Relaxed crystal structures

HgGa4As4Se (R3m), relaxed in r2SCAN:
{"group": "R3m", "cell": {"a": 4.044, "c": 50.542}, "sites": [["Hg", "3a", 0, 0, 0], ["Ga", "3a", 0, 0, 0.195], ["Ga", "3a", 0, 0, 0.3992], ["Ga", "3a", 0, 0, 0.5925], ["Ga", "3a", 0, 0, 0.7971], ["As", "3a", 0, 0, 0.0503], ["As", "3a", 0, 0, 0.2436], ["As", "3a", 0, 0, 0.4479], ["As", "3a", 0, 0, 0.8457], ["Se", "3a", 0, 0, 0.6403]]}

HgGa4As4Se (Cm), relaxed in r2SCAN:
{"group": "Cm", "cell": {"a": 13.535, "b": 4.032, "c": 10.025, "beta": 119.11}, "sites": [["Hg", "2a", 0, 0, 0], ["Ga", "2a", 0.2135, 0, 0.8227], ["Ga", "2a", 0.4173, 0, 0.6144], ["Ga", "2a", 0.6244, 0, 0.4391], ["Ga", "2a", 0.8233, 0, 0.2289], ["Se", "2a", 0.6319, 0, 0.1994], ["As", "2a", 0.8014, 0, 0.9733], ["As", "2a", 0.0148, 0, 0.7544], ["As", "2a", 0.2238, 0, 0.5822], ["As", "2a", 0.4222, 0, 0.3713]]}

Y3GaSe2 (C2/m), relaxed in r2SCAN:
{"group": "C2/m", "cell": {"a": 7.106, "b": 12.326, "c": 7.205, "beta": 109.16}, "sites": [["Ga", "4g", 0, 0.1679, 0], ["Se", "2b", 0, 0.5, 0], ["Se", "2c", 0, 0, 0.5], ["Se", "4h", 0, 0.3374, 0.5], ["Y", "4i", 0.2394, 0, 0.2394], ["Y", "8j", 0.2501, 0.3302, 0.2412]]}
